Relaxed crystal structures

MnPdSb (F-43m), relaxed in PBE:
{"group": "F-43m", "cell": {"a": 6.221}, "sites": [["Mn", "4a", 0, 0, 0], ["Sb", "4b", 0.5, 0.5, 0.5], ["Pd", "4c", 0.25, 0.25, 0.25]]}

MnRhPdSn (F-43m), relaxed in r2SCAN:
{"group": "F-43m", "cell": {"a": 6.321}, "sites": [["Mn", "4a", 0, 0, 0], ["Sn", "4b", 0.5, 0.5, 0.5], ["Pd", "4c", 0.25, 0.25, 0.25], ["Rh", "4d", 0.75, 0.75, 0.75]]}

MnPdAs (F-43m), relaxed in r2SCAN:
{"group": "F-43m", "cell": {"a": 5.967}, "sites": [["Mn", "4a", 0, 0, 0], ["As", "4b", 0.5, 0.5, 0.5], ["Pd", "4c", 0.25, 0.25, 0.25]]}

MnPdSn (F-43m), relaxed in r2SCAN:
{"group": "F-43m", "cell": {"a": 6.2}, "sites": [["Mn", "4a", 0, 0, 0], ["Sn", "4b", 0.5, 0.5, 0.5], ["Pd", "4c", 0.25, 0.25, 0.25]]}

LiMnPdSn (F-43m), relaxed in r2SCAN:
{"group": "F-43m", "cell": {"a": 6.352}, "sites": [["Mn", "4a", 0, 0, 0], ["Sn", "4b", 0.5, 0.5, 0.5], ["Pd", "4c", 0.25, 0.25, 0.25], ["Li", "4d", 0.75, 0.75, 0.75]]}

LiMnPdGe (F-43m), relaxed in r2SCAN:
{"group": "F-43m", "cell": {"a": 6.106}, "sites": [["Mn", "4a", 0, 0, 0], ["Ge", "4b", 0.5, 0.5, 0.5], ["Pd", "4c", 0.25, 0.25, 0.25], ["Li", "4d", 0.75, 0.75, 0.75]]}

MnPdZnAl (F-43m), relaxed in r2SCAN:
{"group": "F-43m", "cell": {"a": 6.127}, "sites": [["Mn", "4a", 0, 0, 0], ["Al", "4b", 0.5, 0.5, 0.5], ["Pd", "4c", 0.25, 0.25, 0.25], ["Zn", "4d", 0.75, 0.75, 0.75]]}

LiMnPdSi (F-43m), relaxed in r2SCAN:
{"group": "F-43m", "cell": {"a": 6}, "sites": [["Mn", "4a", 0, 0, 0], ["Si", "4b", 0.5, 0.5, 0.5], ["Pd", "4c", 0.25, 0.25, 0.25], ["Li", "4d", 0.75, 0.75, 0.75]]}

MnPdCuGe (I-4m2), relaxed in r2SCAN:
{"group": "I-4m2", "cell": {"a": 4.508, "c": 5.564}, "sites": [["Mn", "2a", 0, 0, 0], ["Pd", "2c", 0, 0.5, 0.25], ["Cu", "2d", 0, 0.5, 0.75], ["Ge", "2b", 0, 0, 0.5]]}

Mn2Pd2SbTe (P-4m2), relaxed in r2SCAN:
{"group": "P-4m2", "cell": {"a": 4.42, "c": 6.27}, "sites": [["Sb", "1a", 0, 0, 0], ["Te", "1c", 0.5, 0.5, 0.5], ["Mn", "1b", 0.5, 0.5, 0], ["Mn", "1d", 0, 0, 0.5], ["Pd", "2g", 0, 0.5, 0.247]]}
